Relaxed surfaces of Zr6ZnO (P-1)

Miller indices refer to the conventional cell with roughly a = 5.1 Å, b = 5.8 Å, c = 5.9 Å, alpha = 80.9°, beta = 66.8°, gamma = 89.5°. A slab's termination, or an adsorbate's site, needn't be the most stable one. Unless it was free, the lattice is the bulk crystal's, which may come from another functional.

A (121) slab (5 O, 5 Zn and 30 Zr atoms), relaxed in r2SCAN:
40
Lattice="6.0822 0 0 0.7253 10.2914 0 0 0 25.536" pbc="T T F"
Zn 1.269 7.923 7.67
Zr 4.094 8.955 7.672
Zr 3.252 1.478 7.828
O 1.299 2.445 7.755
Zr 5.384 3.326 7.754
Zr 2.294 4.521 7.861
Zr 5.271 6.096 8.065
Zr 0.357 0.366 8.185
Zr 2.972 7.186 9.773
Zr 1.218 2.518 10.141
Zn 4.557 1.509 10.226
O 4.95 6.308 10.291
Zr 5.903 8.421 10.296
Zr 3.981 4.218 10.372
Zr 0.888 5.338 10.517
Zr 3.12 10.011 10.501
Zr 6.048 0.594 12.331
Zr 4.788 6.328 12.548
Zr 1.732 7.867 12.69
Zr 2.925 1.858 12.846
Zn 2.328 4.862 12.768
O 2.691 10.008 12.768
Zr 5.951 3.397 12.988
Zr 4.69 9.131 13.205
Zr 3.768 4.386 15.019
Zr 2.262 10.005 15.035
Zr 4.835 1.304 15.24
O 5.789 3.417 15.245
Zr 0.676 5.507 15.164
Zn 6.182 8.216 15.31
Zr 3.439 7.207 15.395
Zr 1.685 2.538 15.763
Zr 4.3 9.359 17.351
Zr 5.468 3.629 17.471
Zr 2.363 5.204 17.675
Zr 1.404 8.247 17.708
Zr 5.355 6.398 17.782
O 3.357 7.28 17.781
Zr 0.563 0.77 17.864
Zn 3.387 1.802 17.866

A (1-12) slab (5 O, 5 Zn and 30 Zr atoms), relaxed in r2SCAN:
40
Lattice="7.7238 0 0 3.1685 8.3515 0 0 0 25.0059" pbc="T T F"
Zr 4.593 3.604 7.298
O 4.839 1.419 7.535
Zr 7.047 1.944 7.52
Zr 8.376 7.632 7.65
Zn 6.738 5.24 7.791
Zr 3.679 6.728 7.783
Zr 2.66 1.243 7.979
Zr 1.736 4.237 8.04
Zr 6.087 7.181 9.785
Zr 0.322 0.64 9.893
Zr 5.069 1.363 10.018
O 3.816 6.791 10.038
Zr 4.12 4.569 10.079
Zr 7.144 3.694 10.155
Zr 9.271 6.423 10.163
Zn 2.334 2.451 10.487
Zr 3.875 6.889 12.31
Zr 1.707 4.297 12.442
Zr 6.862 6.029 12.396
O 7.208 3.835 12.503
Zn 8.792 8.011 12.503
Zr 7.554 1.642 12.61
Zr 4.984 3.374 12.564
Zr 2.816 0.782 12.695
Zn 4.357 5.22 14.519
Zr 5.144 1.248 14.843
Zr 2.571 3.102 14.927
Zr 7.271 3.976 14.851
O 2.875 0.88 14.967
Zr 9.346 6.308 14.988
Zr 6.369 7.031 15.113
Zr 0.604 0.49 15.221
Zr 4.955 3.434 16.965
Zr 4.032 6.428 17.027
Zr 3.013 0.943 17.223
Zn 7.677 2.431 17.215
Zr 6.039 0.039 17.356
Zr 7.368 5.727 17.486
O 9.576 6.252 17.471
Zr 2.099 4.067 17.708

A (1-11) slab (8 O, 8 Zn and 48 Zr atoms), relaxed in r2SCAN:
64
Lattice="7.7238 0 0 -2.3249 11.9401 0 0 0 28.5835" pbc="T T F"
Zn 4.863 11.935 7.725
Zr 1.675 1.758 8.198
Zr 0.552 7.71 8.251
Zr 3.799 7.314 8.639
Zr 4.895 1.288 8.664
Zr -0.6 3.533 8.837
Zr -1.724 9.607 8.857
O 1.647 3.643 9.203
O 0.536 9.59 9.23
Zr 2.763 10.007 9.206
Zr 3.862 3.983 9.376
Zr 1.422 5.707 10.044
Zr 0.281 11.701 10.046
Zr 7.29 0.58 10.444
Zr 6.14 6.524 10.373
Zn 4.135 1.703 11.345
Zr 1.475 2.779 11.283
Zn 2.958 7.736 11.271
Zr 0.349 8.748 11.29
Zr 6.161 3.478 11.507
Zr 5.01 9.436 11.5
Zr 3.674 5.206 12.217
Zr 2.52 11.101 12.245
O 5.942 5.462 12.508
O 4.787 11.416 12.509
Zr 0.486 5.73 12.824
Zr -0.659 11.729 12.808
Zr 6.771 1.453 13.52
Zr 5.633 7.427 13.517
Zr 3.716 2.245 14.031
Zr 2.598 8.191 14.017
Zn 0.915 3.313 14.313
Zn -0.202 9.296 14.271
Zr 5.84 4.418 14.566
Zr 4.721 10.364 14.552
Zr 2.804 5.182 15.067
Zr 1.667 11.157 15.063
Zr 1.373 0.88 15.775
Zr 0.227 6.879 15.759
O 3.65 1.194 16.075
O 2.496 7.147 16.075
Zr 5.918 1.509 16.338
Zr 4.763 7.404 16.367
Zr 3.428 3.173 17.083
Zr 2.277 9.131 17.077
Zn 4.303 10.906 17.239
Zr 0.365 3.861 17.293
Zn 5.479 4.874 17.313
Zr -0.761 9.83 17.3
Zr 3.473 0.089 18.139
Zr 2.297 6.086 18.21
Zr 0.433 0.909 18.538
Zr -0.708 6.903 18.54
Zr 4.575 8.626 19.207
Zr 5.675 2.602 19.377
O 0.178 3.019 19.353
O -0.933 8.966 19.381
Zr 2.437 3.002 19.727
Zr 1.314 9.077 19.747
Zr 4.638 5.295 19.945
Zr 3.542 11.322 19.92
Zr 0.162 4.899 20.332
Zr -0.962 10.851 20.385
Zn 3.575 0.674 20.858

A (201) slab (10 O, 10 Zn and 60 Zr atoms), relaxed in r2SCAN with the first 18 atoms held:
80
Lattice="10.8792 0 0 -1.8672 11.3441 0 0 0 27.688" pbc="T T F"
O 1.946 2.66 12.575
O 1.012 8.332 12.575
Zr 8.846 1.912 13.707
Zr 7.912 7.584 13.707
Zr 2.294 0.774 13.814
Zr 3.605 3.858 13.816
Zn 9.595 5.471 13.844
Zr 1.36 6.446 13.814
Zr 2.671 9.53 13.816
Zn 8.661 11.143 13.844
Zr 5.639 1.411 13.872
Zr 6.95 4.495 13.874
Zr 4.706 7.083 13.872
Zr 6.017 10.167 13.874
Zr 0.398 3.358 13.981
Zr -0.536 9.03 13.981
O 7.298 2.61 15.113
O 6.364 8.282 15.113
O 1.127 8.538 7.891
Zr 8.677 2.38 8.292
Zr 1.152 6.621 8.673
Zr 7.991 7.522 8.712
Zr 6.131 10.155 8.732
Zn 9.473 5.189 8.813
Zr -0.58 9.315 8.796
Zr 2.257 0.73 8.859
Zr 3.462 4.415 8.856
Zr 4.795 7.245 8.926
Zr 2.67 9.522 8.893
Zn 10.348 0.267 8.99
Zr 5.802 1.366 9.014
Zr 0.586 3.257 8.963
Zr 6.566 4.566 8.998
O 7.448 2.665 9.993
O 6.497 8.391 10.061
Zr 3.409 2.192 10.963
Zr 8.057 0.778 11.052
Zr 9.064 3.904 11.234
Zr -0.713 7.246 11.223
Zr 2.544 7.483 11.189
Zr 8.146 9.562 11.194
Zr 1.445 4.601 11.288
Zr 6.806 6.525 11.283
Zr 0.806 10.207 11.343
Zr 0.36 1.475 11.376
Zn 4.279 5.313 11.376
Zr 4.902 9.213 11.374
Zn 5.191 0.126 11.466
Zr 6.032 3.218 11.573
Zr 2.279 7.723 16.115
Zn 3.119 10.816 16.222
Zr 7.505 0.734 16.345
Zr 3.409 1.728 16.314
Zn 4.031 5.629 16.312
Zr 7.951 9.466 16.312
Zr 1.505 4.416 16.405
Zr 6.865 6.341 16.4
Zr 0.164 1.38 16.494
Zr 5.767 3.458 16.499
Zr 9.024 3.696 16.465
Zr -0.754 7.037 16.454
Zr 0.254 10.163 16.636
Zr 4.902 8.75 16.725
O 1.814 2.55 17.627
O 0.862 8.276 17.695
Zr 1.744 6.375 18.69
Zr 7.725 7.685 18.725
Zr 2.508 9.576 18.674
Zn 8.841 10.674 18.698
Zr 5.641 1.419 18.795
Zr 3.515 3.697 18.762
Zr 4.848 6.527 18.832
Zr 6.053 10.212 18.829
Zr 8.89 1.626 18.892
Zn 9.717 5.753 18.875
Zr 2.179 0.786 18.956
Zr 0.32 3.419 18.976
Zr 7.159 4.32 19.015
Zr -0.366 8.562 19.396
O 7.183 2.403 19.797
